Relaxed structures: P4/mmm Ca3BN3(110) on Fm-3m Rb2Se(111)

2 cells of Ca3BN3(110) on 3 of Rb2Se(111), with [1-11] along [1-21]; the film is strained by +4.7% and −2.4% in the plane and −0.4% along its normal. The learned potential PET-MAD placed the film on the substrate, for up to three pairs of terminations. DFT then relaxed up to 6 Å on each side of the interface, with the rest of the substrate held and the rest of the film rigid, and the same atoms of each slab alone.

The interface (18 B, 54 Ca, 54 N, 24 Rb and 12 Se atoms), relaxed in r2SCAN+rVV10:
162
Lattice="0 9.789 0 -8.4775 -4.8945 0 0 0 51.84" pbc="T T F"
Rb -2.828 -1.625 6.72
Rb -5.654 3.27 6.72
Rb -0.003 3.27 6.72
Se -5.654 0.01 7.892
Se -0.003 0.01 7.892
Se -2.828 4.905 7.892
Rb -5.651 -3.257 9.099
Rb -2.825 1.638 9.099
Rb 0.001 6.532 9.099
Rb -5.652 0 11.394
Rb 0 0 11.394
Rb -2.826 4.894 11.394
Se -5.652 -3.263 12.548
Se -2.826 1.631 12.548
Se 0 6.526 12.548
Rb -2.826 -1.631 13.701
Rb -5.652 3.263 13.701
Rb 0 3.263 13.701
Rb -5.652 -3.263 16.009
Rb -2.826 1.631 16.009
Rb 0 6.526 16.009
Se -2.826 -1.631 17.162
Se -5.652 3.263 17.162
Se 0 3.263 17.162
Rb -5.652 0 18.316
Rb 0 0 18.316
Rb -2.826 4.894 18.316
Rb -2.866 -1.602 20.625
Rb -8.459 -1.659 20.654
Rb -5.605 3.252 20.654
Se -2.748 4.987 21.665
Se -0.044 9.685 21.662
Se -5.629 -0.008 21.935
Rb -8.364 1.588 22.418
Rb -5.681 6.491 22.479
Rb -2.787 1.644 22.558
Ca -2.622 5.618 24.796
Ca -0.511 9.279 24.928
N -4.338 -2.397 25.128
B -3.652 -1.221 25.109
N -7.824 -3.446 25.22
Ca -6.691 -1.468 25.155
N -2.994 -0.037 25.18
Ca -4.876 1.707 25.177
N -3.706 3.653 25.216
N -0.169 5.059 25.234
B -7.974 1.338 25.284
N -7.29 2.503 25.268
Ca -1.419 2.724 25.39
Ca -5.787 4.965 25.392
N -6.413 -1.017 27.641
Ca -2.674 0.537 27.614
Ca -4.537 7.054 27.623
Ca -7.879 -3.538 27.701
B -5.742 0.154 27.659
N -5.074 1.328 27.667
N -1.503 2.611 27.664
Ca -6.976 3 27.681
Ca -3.655 3.771 27.695
Ca -0.366 4.675 27.688
N -5.757 5.02 27.665
N -2.172 6.366 27.708
B -1.501 7.537 27.657
N -0.826 8.712 27.665
N -7.877 -3.529 30.149
N -4.302 -2.258 30.147
Ca -6.708 -1.509 30.148
B -3.638 -1.081 30.148
N -2.972 0.095 30.148
B -7.877 1.366 30.148
Ca -4.808 1.792 30.147
N -7.211 2.543 30.148
Ca -1.519 2.588 30.149
N -3.638 3.813 30.149
Ca -5.758 5.035 30.149
N -0.063 5.084 30.147
Ca -2.469 5.833 30.148
Ca -0.569 9.134 30.147
Ca -7.877 -3.53 32.646
N -6.421 -1.034 32.644
B -5.757 0.143 32.646
Ca -2.688 0.568 32.645
N -5.091 1.319 32.645
N -1.519 2.589 32.647
Ca -6.927 3.016 32.645
Ca -3.639 3.812 32.646
Ca -0.35 4.61 32.646
N -5.757 5.037 32.647
N -2.182 6.307 32.644
Ca -4.589 7.057 32.646
B -1.518 7.485 32.646
N -0.852 8.661 32.645
N -7.877 -3.529 35.144
N -4.302 -2.258 35.142
Ca -6.708 -1.509 35.143
B -3.638 -1.081 35.143
N -2.972 0.095 35.143
B -7.877 1.366 35.143
Ca -4.808 1.792 35.142
N -7.211 2.543 35.143
Ca -1.519 2.588 35.143
N -3.638 3.813 35.144
Ca -5.758 5.035 35.143
N -0.063 5.084 35.142
Ca -2.469 5.833 35.143
Ca -0.569 9.134 35.142
Ca -7.877 -3.53 37.641
N -6.421 -1.034 37.639
B -5.757 0.143 37.64
Ca -2.688 0.568 37.639
N -5.091 1.319 37.64
N -1.519 2.589 37.641
Ca -6.927 3.016 37.639
Ca -3.639 3.812 37.641
Ca -0.35 4.61 37.64
N -5.757 5.037 37.641
N -2.182 6.307 37.639
Ca -4.589 7.057 37.64
B -1.518 7.485 37.64
N -0.852 8.661 37.64
N -7.877 -3.529 40.139
N -4.302 -2.258 40.136
Ca -6.708 -1.509 40.138
B -3.638 -1.081 40.138
N -2.972 0.095 40.137
B -7.877 1.366 40.138
Ca -4.808 1.792 40.137
N -7.211 2.543 40.137
Ca -1.519 2.588 40.138
N -3.638 3.813 40.139
Ca -5.758 5.035 40.138
N -0.063 5.084 40.136
Ca -2.469 5.833 40.138
Ca -0.569 9.134 40.137
Ca -7.878 -3.532 42.588
N -6.428 -1.026 42.62
B -5.755 0.144 42.63
Ca -2.702 0.545 42.633
N -5.084 1.314 42.619
N -1.518 2.588 42.624
Ca -6.94 2.992 42.633
Ca -3.64 3.81 42.588
Ca -0.337 4.632 42.634
N -5.757 5.035 42.624
N -2.189 6.316 42.62
Ca -4.575 7.079 42.634
B -1.517 7.486 42.63
N -0.845 8.656 42.619
N -7.88 -3.534 45.035
Ca -1.518 2.587 44.999
N -3.641 3.808 45.035
Ca -5.757 5.035 44.999
N -4.318 -2.264 45.069
Ca -6.741 -1.567 45.131
B -3.643 -1.089 45.112
N -2.966 0.084 45.066
B -7.882 1.358 45.112
Ca -4.774 1.844 45.131
N -7.205 2.532 45.066
N -0.079 5.078 45.069
Ca -2.502 5.775 45.131
Ca -0.535 9.186 45.131

The strained slab of P4/mmm Ca3BN3(110) alone (18 B, 54 Ca and 54 N atoms), relaxed in r2SCAN+rVV10:
126
Lattice="0 9.789 0 -8.4775 -4.8945 0 0 0 33.6" pbc="T T F"
Ca -6.744 -1.577 6.821
B -3.675 -1.152 6.848
B -7.913 1.296 6.848
Ca -4.782 1.827 6.823
Ca -2.506 5.765 6.821
Ca -0.543 9.169 6.823
N -7.883 -3.548 6.908
N -4.352 -2.329 6.876
N -3 0.021 6.906
N -7.238 2.469 6.906
Ca -1.491 2.631 6.938
N -3.645 3.793 6.908
N -0.113 5.014 6.876
Ca -5.73 5.077 6.938
N -6.413 -1.008 9.311
B -5.741 0.163 9.308
Ca -2.691 0.556 9.305
N -5.068 1.335 9.323
N -1.511 2.596 9.302
Ca -6.93 3.004 9.305
Ca -0.334 4.629 9.319
N -5.75 5.043 9.302
N -2.175 6.334 9.312
Ca -4.573 7.076 9.319
B -1.502 7.505 9.309
N -0.829 8.678 9.322
Ca -7.884 -3.547 9.354
Ca -3.645 3.794 9.354
N -7.871 -3.526 11.807
N -4.296 -2.255 11.805
Ca -6.702 -1.505 11.806
B -3.632 -1.078 11.806
N -2.966 0.098 11.806
B -7.871 1.37 11.806
Ca -4.802 1.795 11.805
N -7.205 2.546 11.806
Ca -1.514 2.591 11.806
N -3.632 3.816 11.807
Ca -5.753 5.039 11.806
N -0.057 5.087 11.805
Ca -2.464 5.836 11.806
Ca -0.563 9.137 11.805
Ca -7.872 -3.527 14.304
N -6.415 -1.031 14.302
B -5.752 0.146 14.303
Ca -2.683 0.572 14.302
N -5.086 1.322 14.303
N -1.513 2.593 14.304
Ca -6.922 3.019 14.302
Ca -3.633 3.815 14.304
Ca -0.344 4.613 14.303
N -5.752 5.04 14.304
N -2.177 6.311 14.302
Ca -4.583 7.06 14.303
B -1.513 7.488 14.303
N -0.847 8.664 14.303
N -7.871 -3.526 16.802
N -4.296 -2.255 16.799
Ca -6.702 -1.505 16.801
B -3.632 -1.078 16.801
N -2.966 0.098 16.8
B -7.871 1.37 16.801
Ca -4.802 1.795 16.8
N -7.205 2.546 16.8
Ca -1.514 2.591 16.801
N -3.632 3.816 16.802
Ca -5.753 5.039 16.801
N -0.057 5.087 16.799
Ca -2.464 5.836 16.801
Ca -0.563 9.137 16.8
Ca -7.872 -3.527 19.298
N -6.415 -1.031 19.297
B -5.752 0.146 19.298
Ca -2.683 0.572 19.297
N -5.086 1.322 19.298
N -1.513 2.593 19.299
Ca -6.922 3.019 19.297
Ca -3.633 3.815 19.298
Ca -0.344 4.613 19.298
N -5.752 5.04 19.299
N -2.177 6.311 19.297
Ca -4.583 7.06 19.298
B -1.513 7.488 19.298
N -0.847 8.664 19.298
N -7.871 -3.526 21.796
N -4.296 -2.255 21.794
Ca -6.702 -1.505 21.795
B -3.632 -1.078 21.795
N -2.966 0.098 21.795
B -7.871 1.37 21.795
Ca -4.802 1.795 21.794
N -7.205 2.546 21.795
Ca -1.514 2.591 21.796
N -3.632 3.816 21.796
Ca -5.753 5.039 21.796
N -0.057 5.087 21.794
Ca -2.464 5.836 21.795
Ca -0.563 9.137 21.794
Ca -7.873 -3.529 24.246
Ca -3.634 3.813 24.246
N -6.422 -1.023 24.278
B -5.75 0.147 24.288
Ca -2.696 0.548 24.291
N -5.078 1.317 24.277
N -1.513 2.591 24.282
Ca -6.935 2.995 24.291
Ca -0.331 4.635 24.292
N -5.751 5.038 24.282
N -2.183 6.319 24.278
Ca -4.57 7.082 24.292
B -1.511 7.489 24.288
N -0.839 8.659 24.277
N -7.875 -3.53 26.692
N -4.312 -2.261 26.727
N -2.961 0.088 26.724
N -7.199 2.535 26.724
Ca -1.513 2.591 26.657
N -3.636 3.812 26.692
Ca -5.751 5.038 26.657
N -0.073 5.081 26.727
Ca -6.736 -1.564 26.789
B -3.637 -1.086 26.77
B -7.876 1.361 26.77
Ca -4.769 1.848 26.789
Ca -2.497 5.778 26.789
Ca -0.53 9.189 26.789
